Relaxed point defects in Zn2AlGa3O8 (R-3m)

Each is one defect in a periodic cell, named by the atoms that it adds and removes. Nearby atoms may have rearranged, and its site needn't be the most stable one. Unless it was free, the lattice is the bulk crystal's, which may come from another functional.

One O vacancy (Al6Ga18O47Zn12, charge +2), loosely relaxed in r2SCAN:
83
Lattice="-2.9309 -1.6922 9.4948 -5.8618 -6.7687 -4.7474 2.9309 -8.4608 4.7474" pbc="T T T"
Al -5.861 -6.769 -4.741
Ga -4.26 -5.839 -2.502
O -4.583 -9.36 -1.233
O -2.985 -6.587 -1.233
Zn -2.928 -8.462 -0.609
Al -2.937 -5.085 -0.014
Zn -2.927 -11.815 0.619
Zn -5.858 -6.768 1.011
O -4.569 -10.907 1.188
O -1.293 -10.918 1.207
O -5.865 -8.645 1.195
O -1.64 -5.852 1.173
O -4.236 -5.827 1.185
O -2.929 -3.576 1.184
O -2.93 -13.75 1.296
O -2.935 -8.475 1.341
O 0.002 -3.468 1.293
Ga -0.003 -1.856 2.239
Ga -4.377 -9.328 2.377
Ga -1.463 -9.311 2.373
Ga -2.913 -6.786 2.364
Ga -1.477 -4.269 2.355
O -5.867 -10.151 3.403
O 0.01 -10.15 3.417
O -2.93 -5.08 3.379
O -4.533 -12.822 3.521
O -1.329 -12.825 3.522
O -4.238 -7.711 3.523
O -1.628 -7.713 3.54
O -0.001 -4.871 3.531
O -1.286 -2.588 3.514
O -2.927 -9.975 3.552
O -7.485 -7.705 3.584
O 1.631 -7.705 3.599
Zn -2.928 -11.842 4.146
Zn -5.834 -6.754 4.113
Zn -0.024 -6.753 4.084
Al -2.929 -8.459 4.74
Al -0.009 -3.375 4.735
Zn -2.933 -5.076 5.339
Zn -5.839 -10.164 5.359
Zn -0.022 -10.162 5.366
O -5.861 -12.038 5.939
O -4.239 -9.209 5.944
O -2.931 -6.949 5.933
O -1.317 -4.112 5.935
O -4.553 -14.29 5.95
O -7.514 -9.199 6.042
O -1.622 -9.206 5.951
O 1.654 -9.197 6.047
O -0.065 -6.724 6.045
O -4.54 -4.121 5.952
O -2.931 -11.843 6.098
O -5.795 -6.726 6.055
Ga 1.326 -7.531 6.991
Ga -4.4 -12.664 7.136
Ga -1.458 -12.665 7.128
Ga -2.929 -10.153 7.122
Ga -4.367 -7.613 7.113
Ga -1.493 -7.608 7.113
Ga -5.83 -5.045 7.127
Ga -0.028 -5.05 7.113
Ga -1.479 -2.549 7.139
O -2.929 -8.457 8.144
O -5.861 -13.539 8.157
O -2.927 -13.348 8.283
O -4.234 -11.084 8.305
O -1.62 -11.08 8.302
O 0.055 -8.277 8.271
O -4.57 -6.031 8.287
O -1.287 -6.026 8.288
O -2.931 -3.197 8.344
Zn -2.932 -5.107 8.828
Zn -0.004 -10.154 8.907
Al -2.921 -11.838 9.499
Al 0.009 -6.778 9.488
Zn -2.929 -8.474 10.101
O -2.926 -10.34 10.706
O -1.288 -7.546 10.685
O 0.008 -10.144 10.873
Ga -1.468 -10.99 11.879
Ga -0.014 -8.461 11.891
Ga -1.452 -5.959 11.858

One Zn vacancy (Al6Ga18O48Zn11, charge -2), loosely relaxed in r2SCAN:
83
Lattice="-2.9309 -1.6922 9.4948 -5.8618 -6.7687 -4.7474 2.9309 -8.4608 4.7474" pbc="T T T"
Ga -5.864 -8.425 -2.336
Ga -4.429 -5.938 -2.344
O -5.864 -6.766 -1.409
O -4.554 -9.406 -1.196
O -2.911 -6.579 -1.207
Zn -2.961 -8.446 -0.602
Al -5.863 -10.132 0.021
Al -2.95 -5.084 0.019
Zn -2.931 -11.85 0.599
O -2.933 -13.713 1.169
O -4.548 -10.946 1.202
O -1.304 -10.905 1.191
O -5.864 -8.731 1.217
O -4.166 -5.785 1.212
O -1.589 -5.814 1.197
O -2.906 -3.536 1.194
O -2.917 -8.469 1.35
O -0.003 -3.358 1.36
Ga -7.299 -9.281 2.339
Ga -4.431 -9.286 2.341
Ga -2.974 -6.754 2.337
Ga -4.403 -4.269 2.34
Ga -4.371 -14.401 2.409
Ga -1.477 -9.305 2.369
Ga -1.464 -4.221 2.377
Ga 1.459 -4.221 2.378
O -5.865 -10.177 3.41
O -0.003 -10.145 3.381
O -2.915 -5.068 3.41
O -4.571 -12.778 3.548
O -1.293 -12.764 3.539
O -2.94 -9.977 3.542
O -1.631 -7.701 3.541
O 1.625 -7.699 3.529
O -7.495 -7.709 3.551
O -4.231 -7.711 3.561
O -0.003 -4.887 3.561
O -1.313 -2.64 3.551
Zn -2.938 -11.88 4.146
Zn -5.867 -6.771 4.104
Zn 0.003 -6.762 4.142
Al -2.936 -8.466 4.733
Al -5.848 -13.551 4.768
Zn 0.005 -10.143 5.342
Zn -5.869 -10.149 5.351
Zn -2.931 -5.082 5.35
O -5.892 -12.003 5.946
O -7.483 -9.214 5.916
O -4.236 -9.215 5.939
O -1.631 -9.214 5.93
O 1.618 -9.212 5.908
O -2.934 -6.96 5.942
O -4.561 -4.142 5.939
O -4.631 -14.249 5.961
O -1.315 -4.183 5.953
O -2.933 -11.828 6.097
O -5.872 -6.774 6.091
O 0.006 -6.788 6.103
Ga -5.825 -15.216 7.084
Ga -4.396 -12.73 7.087
Ga -2.934 -10.161 7.118
Ga -4.405 -7.615 7.114
Ga -1.462 -7.618 7.119
Ga -5.865 -5.082 7.111
Ga 0.001 -5.083 7.124
O -2.935 -8.468 8.133
O -5.883 -13.526 8.154
O -2.933 -13.346 8.307
O -4.247 -11.093 8.289
O -1.623 -11.097 8.288
O -0.026 -8.282 8.29
O -4.556 -6.011 8.292
O -1.314 -6.026 8.301
O -2.927 -3.199 8.279
Zn 0.023 -10.144 8.891
Zn -2.929 -5.068 8.899
Al -2.936 -11.846 9.479
Zn -2.93 -8.461 10.094
O -2.934 -10.342 10.679
O -1.346 -7.508 10.694
O -0.02 -10.165 10.838
Ga -1.46 -10.994 11.861
Al 0.002 -10.148 14.233

One Ga vacancy (Al6Ga17O48Zn12, charge -3), loosely relaxed in r2SCAN:
83
Lattice="-2.9309 -1.6922 9.4948 -5.8618 -6.7687 -4.7474 2.9309 -8.4608 4.7474" pbc="T T T"
Ga -4.39 -5.911 -2.375
O -5.868 -6.771 -1.374
O -4.551 -9.395 -1.206
O -2.934 -6.589 -1.221
Zn -2.927 -8.443 -0.569
Al -2.931 -5.122 0.056
Zn -2.927 -11.791 0.62
Zn -5.816 -6.761 0.614
O -4.333 -5.706 1.067
O -1.523 -5.696 1.066
O -2.936 -13.709 1.186
O -4.582 -10.924 1.196
O -1.279 -10.915 1.186
O -5.881 -8.644 1.187
O -2.93 -3.534 1.173
O -2.93 -8.65 1.293
O 0.019 -3.363 1.356
Ga -5.85 -11.837 2.378
Ga -0.009 -11.838 2.364
Ga -7.318 -9.317 2.373
Ga -4.353 -9.201 2.374
Ga -1.501 -9.199 2.374
Ga -4.358 -4.339 2.37
Ga -1.506 -4.338 2.369
Ga 1.459 -4.221 2.371
Ga -0.009 -1.701 2.367
O -5.878 -10.175 3.389
O 0.015 -10.16 3.377
O -1.304 -12.771 3.504
O -7.497 -7.709 3.543
O 1.634 -7.701 3.545
O -2.929 -4.889 3.45
O -1.278 -2.615 3.549
O -4.55 -12.794 3.564
O -2.929 -10.003 3.571
O 0.021 -4.894 3.557
O -4.335 -7.843 3.678
O -1.526 -7.831 3.676
Zn -5.819 -6.781 4.117
Zn -0.043 -6.777 4.131
Zn -2.899 -11.846 4.165
Al -2.927 -8.414 4.689
Al 0.002 -3.384 4.746
Zn -0.029 -10.152 5.326
Zn -5.834 -10.123 5.335
Zn -2.933 -5.093 5.312
O -4.563 -14.297 5.946
O -5.859 -12.024 5.938
O -7.49 -9.205 5.93
O 1.622 -9.205 5.929
O -4.55 -4.133 5.941
O -4.229 -9.231 5.992
O -1.624 -9.228 5.988
O -2.925 -6.948 5.964
O -1.307 -4.143 5.951
O -2.944 -11.839 6.115
O -5.868 -6.775 6.086
O 0.008 -6.767 6.118
Ga -5.86 -15.23 7.12
Ga -4.383 -12.687 7.121
Ga -2.92 -10.161 7.127
Ga -4.394 -7.615 7.119
Ga -1.469 -7.627 7.119
Ga 1.466 -7.615 7.119
O -5.862 -13.531 8.141
O -2.921 -8.455 8.153
O -4.562 -5.999 8.246
O -2.949 -13.361 8.304
O -4.241 -11.097 8.297
O -1.649 -11.083 8.305
O 0.007 -8.29 8.305
O -1.301 -6.024 8.31
O -2.931 -3.206 8.301
Zn -0.002 -10.207 8.872
Zn -2.958 -5.107 8.905
Al -2.93 -11.845 9.492
Al 0.004 -6.776 9.499
Zn -2.971 -8.451 10.122
O -2.909 -10.331 10.682
O -1.293 -7.522 10.697
O 0.002 -10.161 10.846
Ga -1.476 -11.005 11.867
Al -0.002 -10.146 14.235

One Ga vacancy (Al6Ga17O48Zn12, charge -2, atomic moments summing to 0.9 μB), loosely relaxed in r2SCAN:
83
Lattice="-2.9309 -1.6922 9.4948 -5.8618 -6.7687 -4.7474 2.9309 -8.4608 4.7474" pbc="T T T"
Ga -4.394 -5.917 -2.378
O -5.866 -6.772 -1.367
O -4.556 -9.397 -1.209
O -2.933 -6.585 -1.216
Zn -2.929 -8.448 -0.582
Al -2.928 -5.109 0.04
Zn -2.93 -11.805 0.614
Zn -5.827 -6.771 0.61
O -4.32 -5.72 1.08
O -1.534 -5.714 1.077
O -2.934 -13.712 1.189
O -4.577 -10.919 1.194
O -1.286 -10.915 1.187
O -5.875 -8.643 1.191
O -2.93 -3.546 1.176
O -2.931 -8.619 1.293
O 0.007 -3.379 1.359
Ga -5.85 -11.837 2.378
Ga -0.011 -11.835 2.37
Ga -4.352 -9.224 2.362
Ga -1.505 -9.224 2.361
Ga -4.355 -4.313 2.384
Ga -1.506 -4.315 2.382
Ga 1.463 -4.225 2.371
Ga -0.009 -1.701 2.366
O -5.866 -10.159 3.386
O 0.003 -10.147 3.382
O -1.307 -12.779 3.518
O -7.492 -7.706 3.545
O 1.629 -7.701 3.548
O -2.929 -4.918 3.451
O -4.552 -12.792 3.559
O -2.929 -9.991 3.568
O 0.016 -4.895 3.554
O -1.282 -2.619 3.55
O -4.326 -7.824 3.666
O -1.539 -7.817 3.664
Zn -5.832 -6.769 4.125
Zn -0.032 -6.767 4.135
Zn -2.912 -11.841 4.154
Al -2.931 -8.428 4.705
Al 0.001 -3.385 4.746
Zn -0.016 -10.157 5.337
Zn -5.843 -10.137 5.337
Zn -2.93 -5.088 5.325
O -4.557 -14.298 5.944
O -5.859 -12.028 5.937
O -7.489 -9.211 5.932
O 1.624 -9.207 5.932
O -4.554 -4.135 5.946
O -4.23 -9.229 5.976
O -1.621 -9.22 5.973
O -2.926 -6.952 5.96
O -1.303 -4.141 5.953
O -2.932 -11.851 6.11
O -5.867 -6.771 6.092
O 0.006 -6.766 6.111
Ga -4.387 -12.689 7.118
Ga -2.918 -10.164 7.121
Ga -4.395 -7.615 7.119
Ga -1.465 -7.621 7.122
Ga 1.467 -7.615 7.119
Ga -1.46 -2.545 7.121
O -5.86 -13.534 8.139
O -2.923 -8.46 8.147
O -2.944 -13.358 8.301
O -4.236 -11.095 8.292
O -1.643 -11.083 8.305
O 0.006 -8.286 8.303
O -4.56 -6.001 8.263
O -1.302 -6.019 8.307
O -2.931 -3.202 8.302
Zn 0.002 -10.194 8.878
Zn -2.948 -5.094 8.902
Al -2.93 -11.845 9.493
Al 0.004 -6.776 9.497
Zn -2.959 -8.461 10.114
O -2.916 -10.332 10.686
O -1.298 -7.524 10.693
O 0.001 -10.158 10.847
Ga -1.472 -11.003 11.868
Ga 0.001 -8.462 11.867
Al -0.001 -10.146 14.237

One Al vacancy (Al5Ga18O48Zn12, charge -3), loosely relaxed in r2SCAN:
83
Lattice="-2.9309 -1.6922 9.4948 -5.8618 -6.7687 -4.7474 2.9309 -8.4608 4.7474" pbc="T T T"
Ga -4.438 -5.941 -2.442
O -5.863 -6.765 -1.304
O -4.563 -9.439 -1.177
O -2.904 -6.568 -1.162
Zn -2.972 -8.452 -0.644
Al -2.933 -5.084 0
Zn -2.936 -11.859 0.594
Zn -5.904 -6.792 0.625
O -4.554 -10.905 1.199
O -1.311 -10.898 1.184
O -5.841 -8.667 1.18
O -4.243 -5.842 1.213
O -1.622 -5.836 1.217
O -2.938 -3.591 1.204
O -2.936 -8.458 1.343
O -2.931 -13.538 1.429
O -0.008 -3.402 1.353
Ga -0.001 -1.648 2.309
Ga -0.002 -11.845 2.372
Ga -4.412 -9.307 2.364
Ga -1.46 -9.305 2.357
Ga -2.934 -6.77 2.38
Ga -1.464 -4.218 2.39
Ga 1.463 -4.23 2.372
O -7.335 -7.614 3.317
O 1.461 -7.618 3.306
O -5.846 -10.158 3.398
O -0.024 -10.161 3.391
O -2.94 -5.08 3.411
O -2.933 -9.975 3.54
O -0.008 -4.897 3.549
O -4.594 -12.767 3.565
O -1.273 -12.774 3.58
O -4.225 -7.71 3.557
O -1.643 -7.714 3.552
O -1.301 -2.663 3.572
Zn -2.939 -11.885 4.092
Zn -5.881 -6.768 4.144
Zn 0.012 -6.775 4.145
Al -2.933 -8.46 4.746
Al -0.002 -3.385 4.749
Zn 0.014 -10.153 5.347
Zn -5.876 -10.146 5.347
Zn -2.929 -5.037 5.399
O -4.565 -14.259 5.918
O -5.859 -12.025 5.942
O -4.223 -9.206 5.94
O -1.641 -9.211 5.934
O -1.273 -4.155 5.926
O -4.594 -4.147 5.911
O -2.933 -6.946 5.951
O -2.927 -11.841 6.08
O -5.842 -6.76 6.1
O -0.021 -6.764 6.093
O -7.327 -9.303 6.185
O 1.468 -9.307 6.173
Ga 1.501 -7.635 7.048
Ga -4.404 -12.704 7.101
Ga -1.468 -12.692 7.119
Ga -2.933 -10.151 7.111
Ga -4.406 -7.615 7.134
Ga -1.454 -7.615 7.128
Ga -0.003 -5.076 7.119
Ga -1.506 -2.517 7.19
O -5.859 -13.52 8.138
O -2.931 -8.463 8.148
O -2.936 -3.382 8.062
O -2.929 -13.329 8.287
O -4.245 -11.085 8.274
O -1.625 -11.081 8.276
O -0.026 -8.256 8.311
O -4.555 -6.022 8.309
O -1.313 -6.017 8.293
Zn 0.035 -10.131 8.865
Zn -2.929 -5.061 8.897
Al -2.934 -11.837 9.491
Al -0.003 -6.769 9.489
Zn -2.897 -8.47 10.135
O -2.963 -10.353 10.653
O -1.304 -7.483 10.668
O -0.003 -10.156 10.794
Ga -1.428 -10.979 11.932
Ga -0.003 -8.505 11.928

One Al vacancy (Al5Ga18O48Zn12, charge -2, atomic moments summing to 0.9 μB), loosely relaxed in r2SCAN:
83
Lattice="-2.9309 -1.6922 9.4948 -5.8618 -6.7687 -4.7474 2.9309 -8.4608 4.7474" pbc="T T T"
Ga -4.428 -5.939 -2.425
O -5.863 -6.766 -1.318
O -4.561 -9.426 -1.185
O -2.912 -6.571 -1.174
Zn -2.957 -8.453 -0.632
Al -2.934 -5.085 0.001
Zn -2.933 -11.847 0.588
Zn -5.891 -6.786 0.618
O -4.555 -10.905 1.195
O -1.308 -10.9 1.186
O -5.845 -8.662 1.184
O -4.242 -5.841 1.209
O -1.624 -5.836 1.212
O -2.938 -3.586 1.2
O -2.934 -8.458 1.344
O -2.932 -13.552 1.402
O -0.008 -3.398 1.354
Ga -0.004 -1.658 2.325
Ga -0.002 -11.845 2.372
Ga -4.405 -9.306 2.366
Ga -1.464 -9.305 2.362
Ga -2.934 -6.77 2.379
Ga -1.469 -4.224 2.386
Ga 1.463 -4.23 2.372
O -7.345 -7.619 3.341
O 1.476 -7.623 3.337
O -5.851 -10.156 3.395
O -0.018 -10.158 3.391
O -2.94 -5.08 3.407
O -2.933 -9.975 3.542
O -0.008 -4.894 3.55
O -4.581 -12.772 3.559
O -1.281 -12.778 3.569
O -4.228 -7.71 3.556
O -1.638 -7.712 3.553
O -1.305 -2.656 3.565
Zn -2.933 -11.874 4.106
Zn -5.868 -6.763 4.148
Zn 0.002 -6.769 4.15
Al -2.933 -8.461 4.746
Al -0.003 -3.383 4.747
Zn -5.867 -10.151 5.342
Zn 0 -10.159 5.343
Zn -2.933 -5.048 5.385
O -4.562 -14.266 5.926
O -5.858 -12.027 5.941
O -4.228 -9.209 5.939
O -1.638 -9.212 5.936
O -2.933 -6.947 5.949
O -4.585 -4.143 5.922
O -1.285 -4.149 5.932
O -2.927 -11.842 6.084
O 1.477 -9.303 6.15
O -5.848 -6.763 6.1
O -0.016 -6.765 6.097
O -7.345 -9.296 6.151
Ga -4.398 -12.698 7.105
Ga -1.468 -12.692 7.119
Ga -2.933 -10.151 7.112
Ga -4.401 -7.616 7.13
Ga -1.461 -7.616 7.126
Ga 1.492 -7.635 7.067
Ga -0.002 -5.076 7.119
Ga -1.497 -2.519 7.171
O -5.859 -13.523 8.137
O -2.932 -8.464 8.147
O -2.935 -3.368 8.089
O -2.929 -13.336 8.291
O -4.243 -11.085 8.279
O -1.625 -11.082 8.281
O -0.021 -8.26 8.307
O -4.558 -6.021 8.306
O -1.311 -6.016 8.296
Zn 0.023 -10.137 8.872
Zn -2.932 -5.074 8.902
Al -2.932 -11.837 9.49
Al -0.001 -6.77 9.491
Zn -2.91 -8.469 10.123
O -2.955 -10.351 10.664
O -1.306 -7.495 10.674
O -0.003 -10.155 10.808
Ga -1.439 -10.981 11.916
Ga -0.003 -8.494 11.913

One interstitial O atom (Al6Ga18O49Zn12, charge -2), loosely relaxed in r2SCAN:
85
Lattice="-2.9309 -1.6922 9.4948 -5.8618 -6.7687 -4.7474 2.9309 -8.4608 4.7474" pbc="T T T"
Ga -4.386 -6.101 -2.346
O -5.918 -6.916 -1.361
O -4.561 -9.443 -1.217
O -2.866 -6.717 -1.163
O -4.365 -4.763 -1.095
Zn -2.919 -8.561 -0.53
Al -2.973 -5.158 0.031
Zn -2.935 -11.892 0.582
Zn -5.828 -6.789 0.571
O -1.334 -10.91 1.131
O -2.885 -13.758 1.232
O -4.566 -10.936 1.169
O -5.864 -8.681 1.158
O -1.648 -5.876 1.223
O -2.921 -3.615 1.225
O -4.252 -5.882 1.275
O -0.003 -3.444 1.327
O -2.918 -8.507 1.413
Ga -0.04 -1.765 2.326
Ga -0.131 -11.94 2.385
Ga -4.434 -9.3 2.373
Ga -2.988 -6.789 2.421
Ga -1.478 -4.294 2.384
Ga -1.44 -9.361 2.594
O -5.909 -10.197 3.364
O -2.969 -5.053 3.44
O -4.53 -12.792 3.528
O -7.376 -7.744 3.522
O 0.008 -4.958 3.528
O -1.313 -2.691 3.54
O -0.983 -10.947 3.647
O -3.17 -9.898 3.63
O 0.173 -8.972 3.623
O -4.353 -7.677 3.56
O -1.826 -7.591 3.643
O 1.909 -7.429 3.58
Zn -2.78 -11.819 4.098
Zn 0.03 -6.968 4.096
Zn -5.881 -6.706 4.183
Al -5.841 -13.523 4.717
Al -0.003 -3.442 4.721
Al -3.043 -8.423 4.772
Zn -0.044 -10.157 5.203
Zn -5.83 -10.162 5.308
Zn -3.003 -5.057 5.391
O -4.5 -14.263 5.912
O -5.85 -12.028 5.909
O -7.483 -9.278 5.915
O 1.643 -9.244 5.925
O -1.322 -4.166 5.925
O -4.278 -9.199 5.997
O -1.674 -9.188 5.96
O -3 -6.925 6.004
O -2.906 -11.829 6.097
O -5.891 -6.816 6.136
O 0.007 -6.792 6.088
O -4.627 -4.116 6.077
Ga -5.723 -15.177 7.098
Ga -1.455 -12.672 7.136
Ga -4.366 -12.636 7.09
Ga -2.914 -10.134 7.13
Ga -1.469 -7.614 7.101
Ga 1.484 -7.645 7.108
Ga 0.018 -5.105 7.098
Ga -1.465 -2.564 7.102
Ga -4.408 -7.637 7.188
O -5.787 -13.457 8.114
O -2.907 -8.446 8.169
O -2.922 -13.32 8.313
O -4.218 -11.072 8.272
O -1.618 -11.085 8.32
O 0.006 -8.276 8.292
O -4.616 -6.047 8.333
O -1.313 -6.013 8.281
O -2.945 -3.176 8.276
Zn 0.018 -10.156 8.858
Zn -2.971 -5.071 8.856
Al -5.833 -16.893 9.473
Al -2.967 -11.824 9.524
Zn -2.926 -8.458 10.123
O -2.949 -10.327 10.623
O -1.26 -7.522 10.665
O 0.036 -10.133 10.82
Ga -1.46 -10.854 11.85
Ga -1.454 -5.962 11.859

One interstitial O atom (Al6Ga18O49Zn12, charge -1, atomic moments summing to 0.9 μB), loosely relaxed in r2SCAN:
85
Lattice="-2.9309 -1.6922 9.4948 -5.8618 -6.7687 -4.7474 2.9309 -8.4608 4.7474" pbc="T T T"
Ga -4.398 -6.049 -2.364
Ga -3.009 -3.491 -2.397
O -5.892 -6.867 -1.355
O -4.562 -9.435 -1.21
O -2.904 -6.671 -1.178
Zn -2.932 -8.526 -0.558
Al -2.965 -5.13 0.018
Zn -2.939 -11.874 0.594
Zn -5.846 -6.787 0.587
O -2.906 -13.749 1.212
O -4.568 -10.929 1.178
O -1.325 -10.908 1.17
O -5.867 -8.672 1.17
O -4.255 -5.863 1.243
O -1.648 -5.867 1.212
O -2.924 -3.615 1.237
O -0.007 -3.431 1.337
O -2.933 -8.492 1.386
Ga -0.023 -1.748 2.349
Ga -4.382 -14.402 2.371
Ga -4.428 -9.306 2.368
Ga -2.982 -6.783 2.399
Ga -1.475 -4.287 2.388
Ga -4.395 -4.226 2.394
Ga -1.462 -9.334 2.51
O -5.894 -10.184 3.375
O -2.966 -5.072 3.433
O -4.539 -12.789 3.536
O -7.431 -7.729 3.526
O 0.001 -4.945 3.538
O -1.313 -2.678 3.545
O -1.409 -13.08 3.598
O -3.097 -9.923 3.59
O 0.193 -9.131 3.649
O -4.32 -7.692 3.554
O -1.771 -7.625 3.599
O 1.802 -7.511 3.556
O -0.82 -10.887 3.674
Zn -2.83 -11.814 4.115
Zn 0.002 -6.913 4.115
Zn -5.884 -6.738 4.151
Al -5.851 -13.528 4.727
Al -0.006 -3.429 4.729
Al -3.011 -8.437 4.762
Zn -5.846 -10.163 5.324
Zn -0.016 -10.167 5.365
Zn -2.974 -5.073 5.382
O -4.523 -14.273 5.924
O -5.857 -12.032 5.921
O -7.49 -9.263 5.921
O -1.319 -4.16 5.934
O -4.265 -9.213 5.977
O -1.665 -9.198 5.965
O 1.648 -9.235 5.951
O -2.982 -6.941 5.983
O -2.912 -11.836 6.099
O -5.881 -6.825 6.108
O 0.001 -6.793 6.091
O -4.612 -4.129 6.052
Ga -5.777 -15.188 7.102
Ga -4.381 -12.656 7.098
Ga -2.924 -10.145 7.13
Ga -1.473 -7.616 7.114
Ga 0.012 -5.101 7.104
Ga -1.46 -2.558 7.109
Ga -4.406 -7.646 7.167
O -5.814 -13.489 8.127
O -2.921 -8.458 8.167
O -2.934 -13.332 8.315
O -4.231 -11.082 8.283
O -1.627 -11.091 8.323
O 0.004 -8.279 8.294
O -4.597 -6.047 8.316
O -1.313 -6.015 8.286
O -2.941 -3.187 8.277
Zn 0.014 -10.157 8.86
Zn -2.96 -5.077 8.87
Al -5.851 -16.908 9.477
Al -2.967 -11.832 9.515
Zn -2.935 -8.463 10.121
O -2.955 -10.34 10.659
O -1.281 -7.526 10.672
O 0.032 -10.137 10.82
Ga -1.431 -10.906 11.825
Ga -1.462 -5.954 11.861

One interstitial Zn atom (Al6Ga18O48Zn13, charge +2), loosely relaxed in r2SCAN:
85
Lattice="-2.9309 -1.6922 9.4948 -5.8618 -6.7687 -4.7474 2.9309 -8.4608 4.7474" pbc="T T T"
Ga -5.813 -8.481 -2.412
Ga -4.399 -5.927 -2.381
O -5.904 -6.795 -1.33
O -4.58 -9.415 -1.198
O -2.945 -6.592 -1.212
Zn -2.948 -8.465 -0.619
Al -2.901 -5.069 -0.036
Zn -2.947 -11.852 0.599
Zn -5.662 -6.67 0.631
O -2.941 -13.737 1.194
O -4.569 -10.896 1.197
O -1.331 -10.926 1.16
O -5.936 -8.608 1.15
O -4.149 -5.778 1.192
O -1.611 -5.821 1.167
O -2.968 -8.45 1.334
O -2.929 -3.468 1.263
O -0.008 -3.403 1.353
Ga -4.392 -14.342 2.328
Ga -1.497 -9.318 2.313
Ga -4.404 -9.307 2.373
Ga -2.896 -6.775 2.377
Ga -1.449 -4.284 2.351
O -0.024 -10.173 3.291
O -5.866 -10.159 3.388
O -2.926 -5.072 3.376
O -4.582 -12.807 3.545
O -1.308 -12.791 3.547
O -2.935 -9.976 3.533
O -4.248 -7.706 3.517
O -1.629 -7.734 3.537
O -1.339 -2.57 3.53
O -7.513 -7.728 3.575
O 1.581 -7.745 3.567
O -0.022 -4.891 3.551
Zn -2.941 -11.849 4.117
Zn -5.878 -6.803 4.137
Zn -0.027 -6.777 4.135
Al -2.947 -8.472 4.717
Al 2.907 -8.482 4.744
Al 0.01 -3.421 4.752
Zn 0.017 -10.11 5.139
Zn -5.868 -10.167 5.347
Zn -2.937 -5.068 5.332
O -4.567 -14.393 5.884
O -5.867 -12.051 5.939
O -7.5 -9.225 5.941
O -4.244 -9.223 5.908
O -2.945 -6.968 5.906
O -4.575 -4.156 5.9
O -1.31 -4.132 5.946
O -1.593 -9.264 5.972
O 1.592 -9.239 5.967
O -2.972 -11.894 6.071
O -5.875 -6.794 6.085
O -0.026 -6.776 6.096
Ga -4.421 -12.717 7.115
Ga -1.517 -12.739 7.124
Ga -3.035 -10.185 7.091
Ga -4.411 -7.622 7.098
Ga -1.519 -7.59 7.084
Ga -5.879 -5.103 7.061
Ga -0.012 -5.082 7.113
Ga -1.498 -2.588 7.195
Zn -0.169 -10.283 7.605
O -5.879 -13.555 8.131
O -2.946 -8.476 8.103
O -1.713 -11.129 8.248
O -2.969 -13.396 8.269
O -4.284 -11.12 8.279
O 0.024 -8.359 8.251
O -4.569 -6.012 8.278
O -1.316 -6.05 8.291
O -2.977 -3.23 8.313
Zn -2.946 -5.105 8.884
Al -2.963 -11.863 9.474
Zn 1.093 -9.509 9.523
Al -0.032 -6.743 9.495
Zn -2.914 -8.482 10.059
O -2.956 -10.348 10.652
O -1.3 -7.541 10.684
O -0.005 -10.164 10.906
Ga -1.487 -11.018 11.811
Ga -0.061 -8.477 11.942
Ga -1.474 -5.939 11.861

One interstitial Ga atom (Al6Ga19O48Zn12, charge +3), loosely relaxed in r2SCAN:
85
Lattice="-2.9309 -1.6922 9.4948 -5.8618 -6.7687 -4.7474 2.9309 -8.4608 4.7474" pbc="T T T"
Ga -5.815 -8.476 -2.409
Ga -4.398 -5.933 -2.395
O -5.902 -6.793 -1.333
O -4.62 -9.414 -1.181
O -2.94 -6.621 -1.236
Zn -2.96 -8.491 -0.624
Al -2.895 -5.129 -0.082
Zn -2.947 -11.856 0.602
Zn -5.649 -6.664 0.623
O -1.331 -10.929 1.15
O -5.948 -8.608 1.145
O -2.943 -13.739 1.196
O -4.566 -10.903 1.213
O -4.135 -5.755 1.174
O -1.619 -5.802 1.153
O -2.973 -8.447 1.329
O -0.019 -3.4 1.366
O -2.939 -3.34 1.374
Ga -4.385 -14.336 2.334
Ga -1.502 -9.319 2.294
Ga -4.408 -9.309 2.374
Ga -2.892 -6.775 2.368
Ga -4.454 -4.295 2.384
Ga -1.452 -4.289 2.355
Ga 1.445 -4.243 2.381
O -0.027 -10.18 3.242
O -5.865 -10.161 3.392
O -2.928 -5.08 3.369
O -1.296 -12.799 3.547
O -2.927 -9.974 3.54
O -4.258 -7.697 3.498
O -1.628 -7.742 3.542
O -1.446 -2.518 3.493
O -4.589 -12.829 3.566
O 1.57 -7.75 3.575
O -7.519 -7.726 3.576
O -0.044 -4.876 3.567
Zn -2.932 -11.854 4.125
Zn -5.89 -6.798 4.128
Zn -0.031 -6.772 4.148
Al -2.976 -8.455 4.682
Al 2.908 -8.48 4.743
Al -5.894 -13.483 4.782
Al 0.014 -3.433 4.783
Zn 0.077 -10.073 5.046
Zn -5.868 -10.16 5.348
Zn -2.932 -5.071 5.327
O -4.571 -14.388 5.884
O -7.504 -9.23 5.938
O -4.217 -9.227 5.889
O -2.925 -6.989 5.892
O -4.568 -4.16 5.887
O -5.87 -12.036 5.963
O 1.582 -9.241 5.981
O -1.313 -4.135 5.954
O -2.964 -11.891 6.087
O -1.484 -9.329 6.081
O -5.866 -6.803 6.077
O -0.025 -6.779 6.112
Ga -5.876 -5.112 7.042
Ga -4.421 -12.72 7.128
Ga -3.056 -10.186 7.097
Ga -4.404 -7.625 7.084
Ga -1.522 -7.579 7.092
Ga -0.01 -5.084 7.127
Ga -1.504 -2.592 7.208
Ga -0.196 -10.274 7.495
O -5.887 -13.551 8.135
O -2.948 -8.476 8.096
O 0.021 -8.472 8.211
O -2.958 -13.382 8.275
O -4.269 -11.118 8.286
O -1.653 -11.097 8.254
O -1.309 -6.066 8.309
O -4.571 -6.017 8.277
O -2.988 -3.233 8.32
Zn -2.947 -5.107 8.894
Al -2.956 -11.86 9.483
Zn 1.108 -9.499 9.56
Zn -2.912 -8.475 10.055
O -2.957 -10.34 10.64
O -1.301 -7.533 10.689
O -0.008 -10.162 10.918
Ga -1.485 -11.015 11.793
Ga -0.072 -8.476 11.951
